Relaxed structures: Zr3Ti3N

Hydrostatic pressure was applied to Zr3Ti3N. The atoms and the lattice relaxed at each pressure.

Zr3Ti3N (P1), at 1.5 GPa, relaxed in r2SCAN (VASP):
7
Lattice="2.9192 0.0596 4.7408 2.5659 -0.0454 -4.5371 0.0121 4.9215 0.0546" pbc="T T T"
N 2.559 -0.01 -4.523
Zr 3.417 1.216 -2.893
Zr 1.866 3.696 -0.06
Ti 3.741 1.206 0.319
Ti 4.589 3.686 1.644
Zr 2.068 3.725 3.21
Ti 3.736 1.301 3.282

Zr3Ti3N (P1), at 1.5 GPa, relaxed in PBEsol (VASP):
7
Lattice="2.9169 0.0666 4.6835 2.5209 -0.0425 -4.4558 0.0212 4.8664 0.0563" pbc="T T T"
N 2.516 -0.009 -4.438
Zr 3.365 1.195 -2.81
Zr 1.873 3.673 -0.06
Ti 3.703 1.183 0.342
Ti 4.576 3.632 1.634
Zr 2.085 3.706 3.155
Ti 3.697 1.317 3.256

Zr3Ti3N (P1), at 3 GPa, relaxed in r2SCAN (VASP):
7
Lattice="2.9046 0.0605 4.7227 2.5558 -0.0463 -4.5214 0.0121 4.9037 0.0556" pbc="T T T"
N 2.548 -0.011 -4.508
Zr 3.406 1.214 -2.882
Zr 1.86 3.68 -0.058
Ti 3.72 1.205 0.316
Ti 4.567 3.672 1.639
Zr 2.055 3.71 3.197
Ti 3.722 1.299 3.268

Zr3Ti3N (P1), at 3 GPa, relaxed in PBEsol (VASP):
7
Lattice="2.9029 0.0675 4.6655 2.5107 -0.0431 -4.4398 0.0214 4.8489 0.0571" pbc="T T T"
N 2.505 -0.01 -4.422
Zr 3.353 1.192 -2.798
Zr 1.867 3.657 -0.059
Ti 3.682 1.182 0.34
Ti 4.555 3.618 1.63
Zr 2.073 3.691 3.141
Ti 3.684 1.314 3.242

Zr3Ti3N (P1), at 4.5 GPa, relaxed in r2SCAN (VASP):
7
Lattice="2.8909 0.0614 4.7053 2.5461 -0.047 -4.5061 0.012 4.8867 0.0564" pbc="T T T"
Zr 3.395 1.211 -2.871
Zr 1.854 3.665 -0.057
N 5.428 0.05 0.213
Ti 3.701 1.203 0.313
Ti 4.546 3.658 1.635
Zr 2.043 3.695 3.184
Ti 3.708 1.296 3.255

Zr3Ti3N (P1), at 4.5 GPa, relaxed in PBEsol (VASP):
7
Lattice="2.89 0.0683 4.6482 2.5007 -0.0435 -4.4241 0.0216 4.8323 0.0577" pbc="T T T"
N 2.494 -0.01 -4.406
Zr 3.342 1.19 -2.787
Zr 1.862 3.642 -0.058
Ti 3.662 1.181 0.338
Ti 4.535 3.604 1.625
Zr 2.062 3.677 3.128
Ti 3.671 1.312 3.23

Zr3Ti3N (P1), at 6 GPa, relaxed in r2SCAN (VASP):
7
Lattice="2.8781 0.062 4.6887 2.5366 -0.0478 -4.4912 0.0119 4.8704 0.0571" pbc="T T T"
Zr 3.384 1.208 -2.86
Zr 1.849 3.65 -0.056
N 5.406 0.05 0.211
Ti 3.682 1.202 0.311
Ti 4.525 3.645 1.63
Ti 3.695 1.294 3.242
Zr 2.032 3.682 3.171

Zr3Ti3N (P1), at 6 GPa, relaxed in PBEsol (VASP):
7
Lattice="2.8786 0.0685 4.632 2.4905 -0.0436 -4.4085 0.0218 4.8162 0.0578" pbc="T T T"
N 2.483 -0.01 -4.391
Zr 3.33 1.187 -2.774
Zr 1.857 3.628 -0.059
Ti 3.643 1.179 0.337
Ti 4.517 3.59 1.621
Zr 2.052 3.664 3.114
Ti 3.659 1.31 3.219
